Relaxed structures from a DFT study of the Lu vacancy on Al/Lu-terminated C15 Al2Lu(110)

They can include metastable forms and reference structures, such as a clean host or a free molecule. Learned potentials proposed many of the starting structures, and made any amorphous part.

A slab (Al64Lu31), relaxed in r2SCAN with the first 32 atoms held:
95
Lattice="10.8946 -7.7037 0 10.8946 7.7037 0 0 0 25" pbc="T T F"
Al 5.447 -2.889 6.5
Al 10.895 -2.889 6.5
Al 16.342 -2.889 6.5
Al 2.724 0.963 6.5
Al 8.171 0.963 6.5
Al 13.618 0.963 6.5
Al 19.066 0.963 6.5
Al 10.895 4.815 6.5
Lu 10.895 -5.778 7.862
Lu 8.171 -3.852 7.862
Lu 13.618 -3.852 7.862
Al 1.362 -0.963 7.862
Al 4.085 -0.963 7.862
Al 6.809 -0.963 7.862
Al 9.533 -0.963 7.862
Al 12.257 -0.963 7.862
Al 14.98 -0.963 7.862
Al 17.704 -0.963 7.862
Lu 5.447 1.926 7.862
Lu 10.895 1.926 7.862
Lu 16.342 1.926 7.862
Lu 8.171 3.852 7.862
Lu 13.618 3.852 7.862
Al 9.533 6.741 7.862
Al 5.447 -2.889 9.224
Al 10.895 -2.889 9.224
Al 16.342 -2.889 9.224
Al 2.724 0.963 9.224
Al 8.171 0.963 9.224
Al 13.618 0.963 9.224
Al 19.066 0.963 9.224
Al 10.895 4.815 9.224
Lu 10.895 -7.684 10.626
Al 9.535 -4.818 10.602
Al 12.262 -4.807 10.618
Al 14.974 -4.807 10.618
Lu 8.166 -1.948 10.617
Lu 13.618 -1.944 10.644
Lu 5.446 0.02 10.626
Lu 10.881 0.021 10.597
Lu 16.356 0.021 10.597
Al 6.807 2.886 10.602
Al 9.533 2.885 10.595
Al 12.255 2.893 10.592
Al 14.981 2.893 10.592
Al 17.703 2.885 10.595
Lu 8.175 5.756 10.616
Lu 13.618 5.76 10.613
Al 13.618 0.967 11.921
Al 5.445 -2.89 11.961
Al 10.898 -2.897 11.97
Al 16.338 -2.897 11.969
Al 2.723 0.979 11.977
Al 8.172 0.959 11.966
Al 19.064 0.959 11.966
Al 10.896 4.814 11.961
Lu 10.9 -5.781 13.307
Lu 8.15 -3.871 13.297
Al 4.084 -0.966 13.325
Al 6.811 -0.972 13.336
Al 9.534 -0.978 13.326
Al 17.701 -0.978 13.325
Al 12.248 -0.945 13.278
Al 14.988 -0.945 13.276
Lu 5.441 1.923 13.308
Lu 10.901 1.904 13.298
Lu 16.335 1.904 13.299
Lu 8.191 3.832 13.297
Lu 13.618 3.871 13.28
Al 9.529 6.732 13.336
Al 12.257 6.737 13.325
Lu 13.618 -3.754 13.477
Al 13.618 1.006 14.652
Al 5.451 -2.862 14.823
Al 10.858 -2.893 14.767
Al 16.377 -2.894 14.765
Al 2.723 0.909 14.836
Al 8.201 0.888 14.836
Al 19.033 0.888 14.836
Al 10.889 4.841 14.822
Lu 10.888 -7.652 15.928
Lu 8.189 -2.013 15.927
Lu 10.987 -0.013 15.892
Lu 16.247 -0.015 15.89
Lu 5.453 0.053 15.929
Lu 8.151 5.69 15.925
Lu 13.618 5.689 15.92
Al 9.523 -4.826 16.03
Al 12.243 -4.832 16.029
Al 9.552 2.849 16.016
Al 12.268 2.845 16.014
Al 14.967 2.845 16.014
Al 17.683 2.849 16.016
Al 4.096 2.873 16.03
Al 6.818 2.878 16.03
